Relaxed structures from a DFT study of C2H2 adsorbed on Si-terminated tetragonal MoSi2(112) precovered with 7.3 Si per nm²

They can include metastable forms and reference structures, such as a clean host or a free molecule. Learned potentials proposed many of the starting structures, and made any amorphous part.

A slab (C2H2Mo24Si69), relaxed in rev-vdW-DF2 with the first 48 atoms held:
97
Lattice="12.8556 0 0 -3.222 9.6417 0 0 0 25" pbc="T T F"
Si 3.178 3.18 6
Si 9.606 3.18 6
Si -0.039 6.394 6
Si 6.389 6.394 6
Si 3.172 9.608 6
Si 9.6 9.608 6
Si 5.609 2.397 6.673
Si 12.036 2.397 6.673
Si 2.392 5.611 6.673
Si 8.82 5.611 6.673
Si -0.825 8.825 6.673
Si 5.603 8.825 6.673
Mo 1.581 1.583 7.321
Mo 8.009 1.583 7.321
Mo 4.793 4.797 7.321
Mo 11.22 4.797 7.321
Mo 1.576 8.011 7.321
Mo 8.004 8.011 7.321
Si 3.982 0.769 7.968
Si 10.41 0.769 7.968
Si 0.765 3.983 7.968
Si 7.193 3.983 7.968
Si 3.977 7.197 7.968
Si 10.404 7.197 7.968
Si 3.196 3.199 8.641
Si 9.624 3.199 8.641
Si -0.02 6.413 8.641
Si 6.407 6.413 8.641
Si 3.191 9.627 8.641
Si 9.619 9.627 8.641
Mo 5.597 2.385 9.289
Mo 12.024 2.385 9.289
Mo 2.38 5.599 9.289
Mo 8.808 5.599 9.289
Mo -0.836 8.813 9.289
Mo 5.591 8.813 9.289
Si 1.57 1.571 9.937
Si 7.997 1.571 9.937
Si 4.781 4.785 9.937
Si 11.209 4.785 9.937
Si 1.564 7.999 9.937
Si 7.992 7.999 9.937
Si 4 0.787 10.609
Si 10.428 0.787 10.609
Si 0.784 4.001 10.609
Si 7.212 4.001 10.609
Si 3.995 7.215 10.609
Si 10.423 7.215 10.609
Mo 3.201 3.176 11.25
Mo 9.601 3.176 11.286
Mo -0.043 6.41 11.309
Mo 6.392 6.401 11.295
Mo 3.178 9.618 11.272
Mo 9.597 9.621 11.286
Si 2.374 5.566 11.889
Si -0.84 8.829 11.879
Si 5.615 2.379 11.955
Si 12.013 2.374 11.989
Si 8.815 5.591 11.961
Si 5.571 8.827 11.997
Si 1.592 1.578 12.535
Si 4.78 4.81 12.541
Si 11.227 4.791 12.521
Si 8.007 8.033 12.503
Si 8.016 1.535 12.614
Si 1.567 8.015 12.613
Mo 4.003 0.782 13.169
Mo 0.852 4.019 13.209
Mo 3.945 7.21 13.182
Mo 10.418 7.27 13.208
Mo 10.49 0.804 13.311
Mo 7.259 4.05 13.329
Si 0.06 0.004 13.85
Si 3.228 3.21 13.765
Si 9.654 3.19 13.811
Si 6.448 6.47 13.806
Si 3.139 9.59 13.822
Si -0.126 6.342 13.931
Si 2.183 5.864 14.424
Si -0.577 8.658 14.434
Si 8.894 5.685 14.666
Si 1.208 1.93 14.955
Si 7.353 1.928 15.014
Si -1.26 4.253 14.968
Si 5.109 4.294 14.963
Si 8.002 8.065 14.977
Si 5.127 8.012 15.196
Si 4.996 1.904 15.269
Si 11.754 1.929 15.378
Si 9.186 0.522 15.527
Si -2.082 6.356 15.928
Si 3.033 0.72 15.99
Si 3.904 6.128 15.975
C 11.194 1.447 17.099
C 10.003 0.823 17.182
H 11.766 1.749 17.987
H 9.53 0.575 18.142

A slab (C2H2Mo24Si69), relaxed in rev-vdW-DF2 with the first 48 atoms held:
97
Lattice="12.8556 0 0 -3.222 9.6417 0 0 0 25" pbc="T T F"
Si 3.178 3.18 6
Si 9.606 3.18 6
Si -0.039 6.394 6
Si 6.389 6.394 6
Si 3.172 9.608 6
Si 9.6 9.608 6
Si 5.609 2.397 6.673
Si 12.036 2.397 6.673
Si 2.392 5.611 6.673
Si 8.82 5.611 6.673
Si -0.825 8.825 6.673
Si 5.603 8.825 6.673
Mo 1.581 1.583 7.321
Mo 8.009 1.583 7.321
Mo 4.793 4.797 7.321
Mo 11.22 4.797 7.321
Mo 1.576 8.011 7.321
Mo 8.004 8.011 7.321
Si 3.982 0.769 7.968
Si 10.41 0.769 7.968
Si 0.765 3.983 7.968
Si 7.193 3.983 7.968
Si 3.977 7.197 7.968
Si 10.404 7.197 7.968
Si 3.196 3.199 8.641
Si 9.624 3.199 8.641
Si -0.02 6.413 8.641
Si 6.407 6.413 8.641
Si 3.191 9.627 8.641
Si 9.619 9.627 8.641
Mo 5.597 2.385 9.289
Mo 12.024 2.385 9.289
Mo 2.38 5.599 9.289
Mo 8.808 5.599 9.289
Mo -0.836 8.813 9.289
Mo 5.591 8.813 9.289
Si 1.57 1.571 9.937
Si 7.997 1.571 9.937
Si 4.781 4.785 9.937
Si 11.209 4.785 9.937
Si 1.564 7.999 9.937
Si 7.992 7.999 9.937
Si 4 0.787 10.609
Si 10.428 0.787 10.609
Si 0.784 4.001 10.609
Si 7.212 4.001 10.609
Si 3.995 7.215 10.609
Si 10.423 7.215 10.609
Mo 3.178 3.188 11.275
Mo 9.622 3.17 11.256
Mo -0.032 6.4 11.333
Mo 6.385 6.411 11.278
Mo 3.176 9.621 11.276
Mo 9.603 9.61 11.274
Si 2.378 5.607 11.938
Si 8.806 5.56 11.91
Si 5.579 8.83 11.901
Si 5.591 2.389 11.972
Si 12.027 2.366 11.964
Si -0.826 8.807 12.037
Si 8.008 8.012 12.448
Si 7.999 1.562 12.543
Si 4.782 4.801 12.535
Si 11.225 4.804 12.54
Si 1.613 1.558 12.567
Si 1.58 8.057 12.689
Mo 10.427 0.732 13.207
Mo 7.276 4.055 13.234
Mo 10.33 7.199 13.207
Mo 4.018 7.265 13.192
Mo 4.043 0.868 13.254
Mo 0.823 3.995 13.288
Si 3.215 3.228 13.807
Si 9.666 3.162 13.768
Si 6.349 6.4 13.817
Si -3.213 9.621 13.802
Si 0.076 6.444 13.89
Si 3.136 9.626 13.852
Si 8.692 5.701 14.543
Si 2.392 5.706 14.562
Si 5.586 8.718 14.558
Si 7.519 2.026 14.918
Si -1.251 4.177 14.922
Si 1.013 1.839 15.029
Si 5.077 4.41 15.002
Si 8.011 8.072 15.001
Si -1.224 7.914 15.204
Si 11.468 1.839 15.317
Si 5.223 2.035 15.332
Si 2.862 0.4 15.491
Si 9.357 0.861 15.95
Si 10.492 6.015 15.975
Si 4.096 6.454 15.962
C 4.746 1.496 17.061
C 3.657 0.708 17.152
H 5.296 1.861 17.939
H 3.25 0.361 18.11

A slab (C2H2Mo24Si69), relaxed in rev-vdW-DF2 with the first 48 atoms held:
97
Lattice="12.8556 0 0 -3.222 9.6417 0 0 0 25" pbc="T T F"
Si 3.178 3.18 6
Si 9.606 3.18 6
Si -0.039 6.394 6
Si 6.389 6.394 6
Si 3.172 9.608 6
Si 9.6 9.608 6
Si 5.609 2.397 6.673
Si 12.036 2.397 6.673
Si 2.392 5.611 6.673
Si 8.82 5.611 6.673
Si -0.825 8.825 6.673
Si 5.603 8.825 6.673
Mo 1.581 1.583 7.321
Mo 8.009 1.583 7.321
Mo 4.793 4.797 7.321
Mo 11.22 4.797 7.321
Mo 1.576 8.011 7.321
Mo 8.004 8.011 7.321
Si 3.982 0.769 7.968
Si 10.41 0.769 7.968
Si 0.765 3.983 7.968
Si 7.193 3.983 7.968
Si 3.977 7.197 7.968
Si 10.404 7.197 7.968
Si 3.196 3.199 8.641
Si 9.624 3.199 8.641
Si -0.02 6.413 8.641
Si 6.407 6.413 8.641
Si 3.191 9.627 8.641
Si 9.619 9.627 8.641
Mo 5.597 2.385 9.289
Mo 12.024 2.385 9.289
Mo 2.38 5.599 9.289
Mo 8.808 5.599 9.289
Mo -0.836 8.813 9.289
Mo 5.591 8.813 9.289
Si 1.57 1.571 9.937
Si 7.997 1.571 9.937
Si 4.781 4.785 9.937
Si 11.209 4.785 9.937
Si 1.564 7.999 9.937
Si 7.992 7.999 9.937
Si 4 0.787 10.609
Si 10.428 0.787 10.609
Si 0.784 4.001 10.609
Si 7.212 4.001 10.609
Si 3.995 7.215 10.609
Si 10.423 7.215 10.609
Mo 3.199 3.173 11.254
Mo 9.598 3.2 11.255
Mo -0.041 6.411 11.319
Mo 6.396 6.4 11.296
Mo 3.176 9.617 11.281
Mo 9.613 9.609 11.261
Si 12.048 2.384 11.944
Si 2.379 5.567 11.895
Si -0.867 8.825 11.896
Si 5.618 2.372 11.965
Si 8.797 5.601 11.98
Si 5.594 8.833 11.987
Si 4.788 4.782 12.517
Si 11.215 4.804 12.524
Si 8.005 8.098 12.547
Si 1.566 1.54 12.571
Si 8.028 1.546 12.59
Si 1.56 8.023 12.629
Mo 10.465 0.866 13.13
Mo 4.011 0.783 13.19
Mo 0.852 4.009 13.216
Mo 3.97 7.201 13.183
Mo 7.272 4.013 13.32
Mo 10.38 7.254 13.253
Si 3.232 3.203 13.763
Si 9.693 3.18 13.768
Si 6.353 6.355 13.809
Si 3.165 9.594 13.828
Si -0.104 6.375 13.945
Si 9.533 9.586 14.15
Si 2.194 5.856 14.423
Si -0.673 8.72 14.446
Si 9.039 5.526 14.781
Si -1.186 4.228 14.937
Si 7.463 1.878 15.048
Si 1.176 1.963 14.959
Si 5.126 4.256 14.964
Si 8.08 7.616 14.977
Si 5.141 8.026 15.17
Si 5.071 1.881 15.283
Si 11.676 1.914 15.284
Si 9.375 0.486 15.395
Si -1.885 6.321 15.928
Si 3.033 0.769 15.981
Si 3.938 6.122 15.968
C 8.685 9.128 15.951
C 10.95 0.57 16.457
H 9.43 8.816 16.703
H 10.939 0.711 17.545
